Relaxed point defects in WP3Si (R3m)

Each is one defect in a periodic cell, named by the atoms that it adds and removes. Nearby atoms may have rearranged, and its site needn't be the most stable one. Unless it was free, the lattice is the bulk crystal's, which may come from another functional.

W in place of one P atom (P53Si18W19, charge +4, atomic moments summing to 0.9 μB), loosely relaxed in r2SCAN+rVV10:
90
Lattice="-5.124 -8.875 0 5.124 -8.875 0 1.708 -4.9306 17.7395" pbc="T T T"
W 1.965 -4.787 0.096
P -0.048 -15.753 1.102
P 1.647 -12.802 1.071
P -3.434 -9.908 1.099
P -0.013 -9.92 1.08
P 3.401 -9.867 1.084
P 1.651 -7.034 1.103
P -1.752 -6.923 1.102
P -0.143 -3.918 1.093
W -0.036 -17.762 2.505
W -1.802 -14.678 2.467
W 1.661 -14.749 2.497
W -3.377 -11.965 2.47
W -0.112 -11.901 2.492
W 3.364 -11.802 2.521
W -1.708 -8.929 2.495
W 1.705 -8.932 2.517
W -0.01 -5.906 2.47
P -0.068 -15.755 3.899
P -0.017 -9.957 3.94
P -3.436 -9.929 3.9
P -1.733 -6.913 3.909
P 1.718 -6.904 3.916
P 0.002 -3.929 3.929
P -1.751 -12.843 3.991
P 1.62 -12.781 3.952
P 3.41 -9.862 3.98
Si -0.041 -15.794 6.166
Si 1.656 -12.836 6.214
Si -3.441 -9.906 6.168
Si -0.035 -9.916 6.203
Si 3.389 -9.891 6.233
Si -1.733 -6.928 6.163
Si 1.686 -6.925 6.186
Si -0.017 -3.968 6.199
Si -1.753 -12.859 6.257
P -0.007 -17.763 7.179
P -1.737 -14.841 7.235
P 1.678 -14.825 7.177
P 3.387 -11.872 7.211
P -3.458 -11.846 7.241
P -1.743 -8.899 7.174
P 1.665 -8.897 7.196
P -0.029 -5.947 7.189
P -0.04 -11.863 7.257
P 1.732 -16.759 10.525
P 0.014 -13.801 10.547
P 3.438 -13.784 10.53
P -1.686 -10.851 10.549
P 1.741 -10.84 10.54
P 5.152 -10.845 10.532
P 0.039 -7.894 10.528
P 3.44 -7.879 10.531
P 1.75 -4.914 10.552
Si 0.022 -17.748 11.535
Si 1.734 -14.788 11.53
Si -1.68 -8.869 11.53
Si 0.025 -5.913 11.512
Si -1.682 -14.798 11.572
Si -3.399 -11.821 11.571
Si 0.034 -11.828 11.551
Si 3.447 -11.819 11.561
Si 1.746 -8.874 11.556
P 1.724 -20.661 13.835
P 0.038 -17.716 13.796
P 3.459 -17.726 13.781
P -1.675 -14.783 13.837
P 5.163 -14.751 13.762
P 1.737 -14.744 13.783
P 0.052 -11.794 13.806
P 3.471 -11.768 13.827
P 1.776 -8.842 13.82
W 1.755 -16.719 15.23
W 0.038 -13.759 15.245
W 3.468 -13.788 15.224
W -1.657 -10.815 15.241
W 0.026 -7.821 15.219
W 1.716 -4.904 15.244
W 1.741 -10.809 15.289
W 5.147 -10.758 15.303
W 3.484 -7.89 15.303
P 3.463 -17.719 16.629
P 1.747 -14.748 16.636
P 1.66 -8.812 16.646
P 1.757 -20.68 16.658
P 5.145 -14.762 16.655
P -1.683 -14.74 16.66
P 3.429 -11.883 16.652
P 0.009 -11.814 16.676
P 0.25 -17.588 16.775

W in place of one P atom (P53Si18W19, charge -2, atomic moments summing to 1 μB), loosely relaxed in r2SCAN+rVV10:
90
Lattice="-5.124 -8.875 0 5.124 -8.875 0 1.708 -4.9306 17.7395" pbc="T T T"
P 0.015 -15.763 1.099
P -1.692 -12.805 1.09
P 1.722 -12.801 1.108
P 0.021 -9.851 1.115
P 3.428 -9.851 1.085
P -3.403 -9.844 1.097
P -1.698 -6.89 1.082
P 1.719 -6.901 1.102
P 0.004 -3.923 1.105
W 0.004 -17.743 2.517
W -1.696 -14.769 2.517
W 1.736 -14.777 2.519
W -3.389 -11.817 2.518
W 0.012 -11.827 2.535
W 3.425 -11.796 2.535
W 1.746 -8.873 2.532
W -1.693 -8.847 2.519
W 0.004 -5.911 2.514
P 0.019 -15.767 3.936
P -3.4 -9.841 3.944
P 1.721 -6.891 3.944
P 0.017 -3.932 3.936
P -1.696 -12.811 3.958
P 1.725 -12.815 3.968
P 0.014 -9.845 3.957
P 3.453 -9.839 3.994
P -1.692 -6.891 3.955
Si 0.026 -15.759 6.183
Si -1.683 -12.816 6.201
Si 1.735 -12.804 6.23
Si -3.377 -9.86 6.192
Si 0.033 -9.856 6.219
Si -1.674 -6.899 6.201
Si 1.732 -6.903 6.19
Si 0.023 -3.938 6.181
Si 3.456 -9.842 6.273
P -1.685 -14.79 7.224
P -3.396 -11.83 7.222
P 0.017 -11.828 7.247
P 0.034 -5.904 7.225
P 0.098 -17.699 7.292
P 1.735 -14.812 7.253
P 3.458 -11.834 7.255
P -1.698 -8.857 7.262
P 1.728 -8.856 7.263
W 1.568 -16.761 9.872
P -0.002 -13.869 10.519
P 3.369 -13.856 10.527
P 5.082 -10.865 10.546
P -1.754 -10.849 10.519
P 1.683 -4.981 10.536
P 1.667 -10.908 10.571
P -0.057 -7.951 10.558
P 3.409 -7.958 10.587
Si 1.687 -14.994 11.448
Si -1.957 -8.817 11.411
Si 0.112 -17.745 11.513
Si -1.714 -14.834 11.531
Si -3.442 -11.868 11.513
Si -0.079 -11.89 11.548
Si -0.042 -5.965 11.526
Si 3.399 -11.895 11.559
Si 1.662 -8.928 11.558
P 3.367 -17.733 13.735
P 1.698 -20.704 13.777
P 0.013 -17.743 13.789
P -1.708 -14.79 13.789
P 1.7 -14.813 13.753
P 5.109 -14.793 13.788
P -0.01 -11.833 13.806
P 3.401 -11.838 13.807
P 1.695 -8.875 13.802
W 1.712 -16.75 15.241
W 0.006 -13.812 15.228
W 3.395 -13.812 15.227
W -1.727 -10.821 15.219
W 1.703 -10.838 15.239
W 5.122 -10.845 15.23
W -0.03 -7.893 15.217
W 3.412 -7.88 15.229
W 1.707 -4.919 15.223
P 1.709 -20.7 16.641
P -0.002 -17.746 16.637
P -1.71 -14.784 16.64
P 5.118 -14.794 16.626
P -0.015 -11.827 16.628
P 3.411 -11.836 16.646
P 1.694 -8.86 16.643
P 3.407 -17.743 16.651
P 1.704 -14.787 16.658

P in place of one W atom (P55Si18W17, charge +3), loosely relaxed in r2SCAN+rVV10:
90
Lattice="-5.124 -8.875 0 5.124 -8.875 0 1.708 -4.9306 17.7395" pbc="T T T"
P -1.716 -12.809 1.046
P 1.719 -12.809 1.048
P 0.002 -9.825 1.046
P 0.001 -15.767 1.106
P -3.428 -9.843 1.11
P 3.433 -9.841 1.113
P -1.696 -6.887 1.125
P 1.701 -6.887 1.125
P 0.001 -3.934 1.123
W 0.005 -17.728 2.529
W -1.697 -14.759 2.498
W 1.703 -14.761 2.499
W -3.395 -11.814 2.5
W 0.002 -11.806 2.466
W 3.401 -11.813 2.5
W -1.701 -8.878 2.5
W 1.708 -8.877 2.5
W 0.003 -5.899 2.523
P 0.002 -15.749 3.949
P -1.686 -12.794 3.931
P 1.692 -12.794 3.931
P 0.003 -9.863 3.938
P -1.716 -6.899 3.94
P 1.723 -6.897 3.938
P 0.003 -3.918 3.938
P -3.409 -9.855 3.954
P 3.416 -9.853 3.955
Si 0.002 -15.788 6.201
Si -1.702 -12.829 6.188
Si 1.703 -12.831 6.186
Si -3.412 -9.875 6.206
Si 0 -9.883 6.193
Si 3.415 -9.876 6.206
Si -1.708 -6.918 6.191
Si 1.71 -6.917 6.191
Si 0.001 -3.956 6.192
P 0.002 -17.76 7.213
P -1.708 -14.799 7.206
P 1.712 -14.8 7.206
P 3.414 -11.851 7.208
P -3.412 -11.849 7.21
P 0.001 -11.848 7.216
P -1.701 -8.886 7.212
P 1.704 -8.886 7.209
P 0.002 -5.928 7.201
P 0.001 -13.819 10.507
P 3.407 -13.817 10.503
P -1.718 -10.842 10.517
P 1.704 -10.848 10.474
P 5.124 -10.844 10.517
P -0.005 -7.892 10.506
P 3.412 -7.892 10.509
P 1.707 -4.924 10.512
P 1.705 -16.768 10.592
Si -1.713 -14.797 11.522
Si -3.42 -11.834 11.54
Si 0.003 -11.838 11.496
Si 3.404 -11.838 11.498
Si 1.702 -8.889 11.51
Si -0.002 -5.921 11.516
Si -0.028 -17.762 11.55
Si 1.705 -14.776 11.553
Si -1.687 -8.886 11.553
P 0.007 -11.835 13.749
P 1.706 -20.718 13.805
P -0.065 -17.781 13.833
P 3.479 -17.778 13.833
P -1.724 -14.794 13.782
P 5.14 -14.791 13.776
P 1.711 -14.744 13.834
P 3.403 -11.834 13.751
P 1.705 -8.91 13.764
P 1.707 -16.774 14.635
W 1.703 -10.874 15.232
W 1.707 -4.934 15.233
W -0.067 -13.753 15.255
W 3.488 -13.753 15.254
W -1.679 -10.918 15.264
W 5.09 -10.917 15.263
W 0.083 -7.859 15.253
W 3.332 -7.866 15.253
P -0.124 -17.814 16.608
P 3.534 -17.812 16.607
P 1.708 -14.679 16.603
P 1.704 -20.727 16.68
P -1.733 -14.787 16.689
P 5.147 -14.784 16.692
P -0.001 -11.844 16.705
P 3.409 -11.841 16.703
P 1.705 -8.901 16.694

P in place of one W atom (P55Si18W17, charge -1, atomic moments summing to 1.3 μB), loosely relaxed in r2SCAN+rVV10:
90
Lattice="-5.124 -8.875 0 5.124 -8.875 0 1.708 -4.9306 17.7395" pbc="T T T"
P 0.004 -15.742 1.048
P -1.725 -12.797 1.07
P 1.735 -12.797 1.071
P -3.413 -9.829 1.071
P 0.005 -9.805 1.077
P 3.424 -9.828 1.073
P -1.694 -6.874 1.099
P 1.701 -6.874 1.095
P 0.004 -3.924 1.067
W 0.006 -17.708 2.488
W -1.698 -14.764 2.49
W 1.707 -14.763 2.492
W -3.42 -11.803 2.492
W 0.005 -11.799 2.473
W 3.43 -11.803 2.493
W -1.703 -8.847 2.503
W 1.713 -8.845 2.503
W 0.006 -5.879 2.511
P 0.004 -15.748 3.924
P -1.7 -12.789 3.91
P 1.709 -12.787 3.913
P -3.419 -9.833 3.922
P 0.005 -9.842 3.924
P 3.429 -9.832 3.922
P -1.711 -6.875 3.928
P 1.72 -6.875 3.928
P 0.005 -3.91 3.932
Si 0 -15.786 6.167
Si -1.707 -12.827 6.155
Si 1.705 -12.828 6.158
Si -3.418 -9.868 6.165
Si -0.001 -9.873 6.167
Si 3.419 -9.868 6.165
Si -1.71 -6.911 6.17
Si 1.709 -6.911 6.169
Si 0.001 -3.952 6.171
P 0 -17.755 7.195
P -1.707 -14.793 7.189
P 1.707 -14.795 7.192
P -3.411 -11.839 7.189
P -0.002 -11.844 7.19
P 3.412 -11.84 7.188
P -1.708 -8.883 7.192
P 1.708 -8.883 7.19
P 0 -5.923 7.193
P 0.02 -13.881 10.519
P 3.383 -13.881 10.524
P -1.72 -10.875 10.509
P 1.702 -10.875 10.468
P 5.118 -10.879 10.509
P -0.016 -7.93 10.524
P 3.412 -7.929 10.519
P 1.701 -4.959 10.51
P 1.697 -16.832 10.619
Si -1.718 -14.83 11.528
Si -3.425 -11.865 11.538
Si 0.001 -11.883 11.484
Si 3.398 -11.883 11.491
Si 1.699 -8.918 11.531
Si -0.004 -5.955 11.531
Si -0.05 -17.815 11.617
Si 1.7 -14.85 11.628
Si -1.681 -8.937 11.62
P 0.014 -11.843 13.722
P 3.398 -11.842 13.73
P 1.706 -20.677 13.787
P -0.023 -17.76 13.841
P 3.442 -17.759 13.844
P -1.72 -14.789 13.773
P 5.143 -14.785 13.774
P 1.707 -8.896 13.779
P 1.709 -14.772 13.866
W -0.041 -13.742 15.203
W 3.462 -13.749 15.207
W -1.632 -10.886 15.192
W 1.704 -10.882 15.211
W 5.05 -10.881 15.195
W 0.044 -7.87 15.212
W 3.375 -7.876 15.21
W 1.714 -4.911 15.213
P 1.708 -16.757 15.856
P 1.707 -20.667 16.594
P -0.051 -17.766 16.617
P 3.466 -17.766 16.616
P -1.724 -14.783 16.628
P 5.148 -14.778 16.631
P 1.708 -14.738 16.624
P 1.707 -8.881 16.625
P 0.016 -11.831 16.675
P 3.398 -11.832 16.67

P in place of one W atom (P55Si18W17, charge -3), loosely relaxed in r2SCAN+rVV10:
90
Lattice="-5.124 -8.875 0 5.124 -8.875 0 1.708 -4.9306 17.7395" pbc="T T T"
P -1.726 -12.821 1.039
P 1.737 -12.824 1.042
P 0.003 -9.812 1.047
P 0.002 -15.755 1.093
P -3.409 -9.853 1.091
P 3.415 -9.852 1.089
P -1.697 -6.882 1.124
P 1.703 -6.88 1.118
P 0.005 -3.942 1.105
W 0.003 -17.733 2.511
W -1.704 -14.764 2.523
W 1.712 -14.768 2.526
W -3.398 -11.826 2.516
W 0.003 -11.825 2.484
W 3.41 -11.824 2.517
W -1.701 -8.863 2.523
W 1.708 -8.863 2.521
W 0.003 -5.903 2.54
P 0.001 -15.766 3.937
P -1.689 -12.799 3.932
P 1.696 -12.798 3.932
P -3.417 -9.855 3.933
P 0.004 -9.867 3.927
P 3.422 -9.854 3.933
P 1.718 -6.895 3.947
P 0.004 -3.921 3.94
P -1.712 -6.897 3.951
Si -0.006 -15.804 6.173
Si -1.705 -12.843 6.171
Si 1.695 -12.842 6.17
Si -3.422 -9.889 6.17
Si -0.005 -9.892 6.165
Si 3.412 -9.888 6.169
Si -1.715 -6.929 6.184
Si 1.706 -6.928 6.179
Si -0.003 -3.969 6.173
P -0.004 -17.775 7.205
P -1.71 -14.811 7.208
P 1.7 -14.811 7.208
P -3.416 -11.859 7.204
P -0.004 -11.854 7.218
P 3.409 -11.859 7.201
P -1.711 -8.904 7.205
P 1.702 -8.902 7.201
P -0.002 -5.938 7.208
P -0.028 -13.834 10.511
P 3.432 -13.833 10.518
P -1.732 -10.874 10.506
P 1.703 -10.856 10.484
P 5.128 -10.879 10.508
P 0.012 -7.89 10.53
P 3.389 -7.891 10.524
P 1.702 -16.778 10.594
P 1.7 -4.952 10.586
Si -0.045 -17.789 11.543
Si 3.401 -11.851 11.532
Si -0.002 -11.85 11.519
Si -1.678 -8.913 11.549
Si -1.711 -14.815 11.61
Si 1.7 -14.767 11.556
Si -3.424 -11.849 11.596
Si 1.702 -8.907 11.572
Si -0.011 -5.941 11.615
P 1.71 -20.683 13.834
P -0.047 -17.775 13.786
P 3.468 -17.774 13.792
P 1.709 -14.713 13.802
P 0.011 -11.813 13.752
P 3.409 -11.811 13.766
P 1.713 -8.876 13.813
P -1.689 -14.793 13.851
P 5.113 -14.793 13.856
P 1.708 -16.751 14.475
W 1.705 -10.852 15.236
W 1.715 -4.908 15.248
W -0.006 -13.711 15.26
W 3.424 -13.716 15.259
W -1.655 -10.861 15.252
W 5.082 -10.848 15.25
W 0.025 -7.923 15.253
W 3.405 -7.922 15.252
P 1.709 -20.667 16.646
P 0.131 -17.674 16.579
P 3.309 -17.687 16.588
P -1.692 -14.794 16.641
P 1.709 -14.806 16.608
P 5.117 -14.792 16.638
P 0.01 -11.806 16.696
P 3.41 -11.803 16.687
P 1.714 -8.885 16.663

P in place of one W atom (P55Si18W17, charge +2, atomic moments summing to 0.7 μB), loosely relaxed in r2SCAN+rVV10:
90
Lattice="-5.124 -8.875 0 5.124 -8.875 0 1.708 -4.9306 17.7395" pbc="T T T"
P -1.72 -12.814 1.041
P 1.727 -12.815 1.045
P 0.003 -9.828 1.046
P 0.002 -15.762 1.101
P -3.425 -9.844 1.105
P 3.433 -9.841 1.105
P -1.692 -6.887 1.126
P 1.699 -6.888 1.125
P 0.002 -3.936 1.116
W 0.005 -17.726 2.521
W -1.701 -14.762 2.498
W 1.708 -14.764 2.499
W -3.396 -11.817 2.497
W 0.003 -11.813 2.46
W 3.405 -11.815 2.498
W -1.699 -8.877 2.5
W 1.709 -8.877 2.5
W 0.004 -5.9 2.524
P 0.003 -15.752 3.943
P -1.686 -12.796 3.926
P 1.694 -12.796 3.926
P -3.41 -9.855 3.946
P 0.004 -9.869 3.93
P 3.419 -9.853 3.947
P -1.715 -6.9 3.94
P 1.722 -6.9 3.939
P 0.003 -3.918 3.936
Si 0.001 -15.792 6.191
Si -1.705 -12.835 6.178
Si 1.704 -12.836 6.178
Si -3.412 -9.88 6.194
Si -0.001 -9.887 6.182
Si 3.415 -9.88 6.195
Si -1.709 -6.924 6.187
Si 1.71 -6.923 6.186
Si 0.001 -3.959 6.185
P 0.002 -17.763 7.204
P -1.709 -14.804 7.201
P 1.711 -14.804 7.202
P -3.412 -11.852 7.204
P -0.001 -11.853 7.206
P 3.413 -11.854 7.202
P -1.702 -8.892 7.207
P 1.703 -8.893 7.204
P 0.002 -5.932 7.197
P 0.003 -13.827 10.513
P 3.405 -13.824 10.512
P -1.72 -10.84 10.522
P 1.704 -10.845 10.474
P 5.125 -10.843 10.521
P -0.004 -7.889 10.519
P 3.408 -7.889 10.519
P 1.706 -4.919 10.528
P 1.705 -16.77 10.599
Si -1.713 -14.794 11.538
Si 0.004 -11.841 11.494
Si 3.402 -11.841 11.497
Si 1.702 -8.889 11.524
Si -0.002 -5.918 11.535
Si -0.03 -17.762 11.56
Si 1.705 -14.781 11.571
Si -3.421 -11.827 11.556
Si -1.687 -8.886 11.565
P 0.014 -11.838 13.741
P 3.396 -11.839 13.743
P 1.706 -20.69 13.814
P -0.069 -17.78 13.834
P 3.477 -17.775 13.84
P -1.727 -14.79 13.792
P 1.709 -14.754 13.848
P 5.148 -14.784 13.788
P 1.703 -8.898 13.773
P 1.701 -16.788 14.681
W 1.703 -10.874 15.23
W 3.339 -7.868 15.249
W 1.712 -4.911 15.234
W -0.061 -13.744 15.258
W 3.482 -13.747 15.256
W -1.654 -10.915 15.263
W 5.067 -10.914 15.26
W 0.074 -7.859 15.25
P -0.107 -17.808 16.601
P 3.521 -17.808 16.603
P 1.707 -14.676 16.604
P 1.703 -20.698 16.673
P -1.738 -14.785 16.68
P 5.158 -14.777 16.681
P 0.011 -11.839 16.708
P 3.398 -11.838 16.705
P 1.704 -8.897 16.686

P in place of one W atom (P55Si18W17, charge -2, atomic moments summing to 0.8 μB), loosely relaxed in r2SCAN+rVV10:
90
Lattice="-5.124 -8.875 0 5.124 -8.875 0 1.708 -4.9306 17.7395" pbc="T T T"
P -1.73 -12.824 1.047
P 1.734 -12.823 1.049
P 0.002 -15.753 1.09
P -3.412 -9.852 1.099
P 0.002 -9.829 1.057
P 3.42 -9.849 1.1
P -1.694 -6.89 1.129
P 1.699 -6.889 1.121
P 0.002 -3.941 1.102
W 0.005 -17.729 2.515
W -1.706 -14.77 2.519
W 1.709 -14.771 2.521
W -3.403 -11.826 2.516
W 0.001 -11.829 2.489
W 3.41 -11.824 2.516
W -1.701 -8.873 2.523
W 1.707 -8.871 2.521
W 0.003 -5.903 2.537
P 0.001 -15.763 3.94
P -1.695 -12.805 3.933
P 1.698 -12.802 3.933
P -3.417 -9.856 3.938
P 0.003 -9.873 3.934
P 3.423 -9.855 3.937
P -1.712 -6.9 3.948
P 1.716 -6.9 3.946
P 0.002 -3.922 3.941
Si -0.005 -15.802 6.177
Si -1.707 -12.843 6.173
Si 1.698 -12.843 6.173
Si -3.42 -9.888 6.176
Si -0.004 -9.895 6.172
Si 3.412 -9.887 6.174
Si -1.713 -6.93 6.183
Si 1.705 -6.93 6.18
Si -0.003 -3.968 6.175
P -0.004 -17.773 7.205
P -1.712 -14.812 7.206
P 1.703 -14.812 7.207
P -3.417 -11.859 7.204
P -0.005 -11.858 7.216
P 3.41 -11.858 7.201
P -1.71 -8.902 7.206
P 1.702 -8.902 7.202
P -0.002 -5.938 7.205
P -0.02 -13.826 10.502
P 3.429 -13.822 10.505
P -1.725 -10.87 10.512
P 5.126 -10.877 10.517
P 1.705 -10.846 10.493
P 0.022 -7.881 10.518
P 3.384 -7.883 10.519
P 1.703 -16.777 10.588
P 1.709 -4.923 10.587
Si -0.05 -17.781 11.53
Si 1.705 -14.765 11.542
Si 3.398 -11.85 11.534
Si 0.004 -11.848 11.521
Si -1.668 -8.902 11.535
Si -1.705 -14.804 11.591
Si -3.42 -11.825 11.612
Si 1.702 -8.896 11.575
Si -0.006 -5.926 11.585
P -0.071 -17.778 13.773
P 3.486 -17.773 13.778
P -1.705 -14.787 13.834
P 5.142 -14.777 13.825
P 1.712 -14.726 13.789
P 0.017 -11.833 13.756
P 3.397 -11.838 13.772
P 1.704 -8.874 13.823
P 1.71 -20.653 13.859
P 1.706 -16.768 14.433
W 1.701 -10.872 15.243
W 0.016 -7.872 15.248
W 3.402 -7.892 15.25
W 1.718 -4.899 15.248
W 3.445 -13.763 15.255
W -0.013 -13.745 15.26
W -1.626 -10.85 15.261
W 5.049 -10.843 15.258
P 1.707 -20.648 16.642
P 0.113 -17.681 16.593
P 3.313 -17.685 16.597
P 1.71 -14.857 16.617
P -1.706 -14.789 16.658
P 5.141 -14.779 16.661
P 0.014 -11.83 16.704
P 3.402 -11.833 16.691
P 1.705 -8.877 16.657

One interstitial Si atom (P114Si39W38, charge +4), relaxed in r2SCAN+rVV10:
191
Lattice="11.956 8.875 0 -1.708 14.7917 0 1.708 6.9028 17.7395" pbc="T T T"
Si 6.831 11.83 -0.001
P 0.022 1.977 1.089
P 1.722 4.933 1.087
P 5.122 4.916 1.088
P 6.831 7.828 1.085
P 0.021 7.899 1.088
P 3.413 7.865 1.089
P 8.705 10.749 1.116
P 4.962 10.751 1.113
P 1.684 10.857 1.089
P -0.018 13.812 1.088
P 3.366 13.834 1.085
P 10.3 13.833 1.085
P 6.836 13.993 1.114
P 1.699 16.771 1.088
P 5.109 16.774 1.089
P 8.565 16.779 1.088
P 6.836 19.697 1.088
P 10.249 19.719 1.086
P 8.545 22.652 1.088
W 6.831 11.831 2.446
W 1.712 2.965 2.511
W 0.026 5.928 2.512
W 3.422 5.905 2.512
W 6.832 5.885 2.512
W 5.137 8.825 2.514
W 8.527 8.821 2.513
W 1.722 8.884 2.508
W -0.013 11.838 2.509
W 3.38 11.869 2.514
W 10.286 11.868 2.514
W 1.684 14.803 2.512
W 5.076 14.8 2.515
W 8.593 14.804 2.514
W 3.408 17.747 2.511
W 6.836 17.729 2.507
W 10.264 17.755 2.509
W 8.541 20.691 2.508
W 10.234 23.67 2.507
P 5.121 10.844 3.916
P 8.546 10.841 3.913
P 6.837 13.808 3.915
P 6.838 19.699 3.948
P 1.721 4.931 3.959
P 6.832 7.845 3.969
P 0.019 7.899 3.951
P 3.415 7.876 3.955
P 11.969 10.847 3.955
P 1.694 10.854 3.954
P -0.018 13.809 3.95
P 3.382 13.824 3.97
P 10.285 13.824 3.969
P 1.701 16.769 3.957
P 5.118 16.768 3.955
P 8.558 16.772 3.952
P 3.416 19.709 3.958
P 10.249 19.719 3.953
P 8.543 22.66 3.952
Si 1.708 4.925 6.206
Si 0.001 7.883 6.2
Si 3.413 7.878 6.204
Si 6.829 7.871 6.214
Si 1.702 10.84 6.202
Si 5.128 10.842 6.177
Si 8.532 10.842 6.176
Si -0.006 13.798 6.199
Si 3.406 13.802 6.214
Si 6.831 13.79 6.177
Si 10.254 13.803 6.214
Si 1.702 16.757 6.204
Si 5.12 16.756 6.203
Si 8.541 16.758 6.2
Si 3.414 19.709 6.206
Si 6.83 19.71 6.197
Si 10.246 19.713 6.2
Si 8.538 22.668 6.2
Si 10.249 25.631 6.203
P 3.417 5.907 7.227
P 1.707 8.868 7.22
P 5.121 8.875 7.207
P 8.538 8.874 7.204
P -0.005 11.825 7.221
P 3.421 11.819 7.205
P 6.83 11.824 7.201
P 10.237 11.819 7.205
P 1.697 14.785 7.227
P 5.131 14.777 7.206
P 8.529 14.78 7.205
P 11.959 14.789 7.228
P -0.004 17.743 7.226
P 3.412 17.736 7.226
P 6.831 17.739 7.218
P 10.248 17.741 7.221
P 5.124 20.69 7.227
P 8.535 20.696 7.219
P 10.242 23.657 7.219
P 1.701 6.893 10.519
P 6.826 9.849 10.512
P 3.41 9.855 10.512
P 1.711 12.817 10.509
P 5.123 12.81 10.511
P 8.538 12.801 10.511
P 11.949 12.808 10.518
P -0.001 15.769 10.517
P 3.414 15.771 10.517
P 6.828 15.778 10.53
P 10.244 15.777 10.533
P 1.701 18.73 10.516
P 5.127 18.723 10.531
P 8.535 18.728 10.537
P 11.944 18.722 10.532
P 3.403 21.689 10.51
P 6.837 21.682 10.53
P 10.236 21.683 10.532
P 8.537 24.642 10.518
Si 1.706 8.868 11.536
Si 5.116 8.869 11.534
Si 3.415 11.828 11.533
Si 6.828 11.821 11.533
Si 10.244 11.821 11.541
Si 1.708 14.786 11.538
Si 5.12 14.781 11.535
Si 8.535 14.774 11.525
Si 11.951 14.78 11.538
Si -0.004 17.742 11.537
Si 3.408 17.744 11.535
Si 1.701 20.702 11.539
Si 5.113 20.706 11.523
Si 11.961 20.706 11.524
Si 6.826 23.66 11.535
Si 10.248 23.661 11.537
Si 6.833 17.745 11.561
Si 10.238 17.746 11.562
Si 8.537 20.694 11.562
P 1.72 8.875 13.783
P 5.116 8.881 13.781
P 3.428 11.834 13.779
P 6.831 11.819 13.78
P 8.54 14.748 13.769
P 1.726 14.802 13.786
P 5.122 14.779 13.783
P 11.957 14.772 13.786
P 0 17.748 13.783
P 6.827 17.747 13.822
P 10.253 17.744 13.823
P 3.401 17.756 13.783
P 1.69 20.713 13.787
P 5.089 20.727 13.766
P 8.543 20.712 13.823
P 11.993 20.727 13.768
P 6.824 23.671 13.783
P 10.265 23.675 13.785
P 8.545 26.601 13.79
W 1.693 6.906 15.231
W 3.419 9.868 15.227
W 1.734 12.831 15.225
W 5.13 12.809 15.226
W 8.539 12.788 15.227
W 6.845 15.728 15.223
W 10.233 15.725 15.225
W 3.429 15.788 15.23
W 1.695 18.741 15.229
W 5.086 18.772 15.223
W 11.993 18.77 15.225
W 3.392 21.707 15.226
W 6.783 21.704 15.223
W 10.3 21.707 15.224
W 8.543 24.632 15.231
W 5.115 24.65 15.227
W 11.971 24.658 15.228
W 10.248 27.594 15.229
W 8.538 18.734 15.291
P 1.729 8.88 16.65
P 1.728 14.802 16.649
P 5.121 14.769 16.649
P 11.96 14.763 16.649
P 6.669 17.655 16.624
P 10.412 17.653 16.625
P 3.391 17.76 16.649
P 1.689 20.715 16.649
P 8.544 20.896 16.624
P 6.816 23.677 16.65
P 10.273 23.681 16.649
P 8.543 26.6 16.65
P 3.43 11.837 16.651
P 6.83 11.819 16.651
P 8.539 14.731 16.653
P 5.073 20.736 16.653
P 12.008 20.736 16.652
P 3.407 23.675 16.651
P 11.956 26.622 16.651
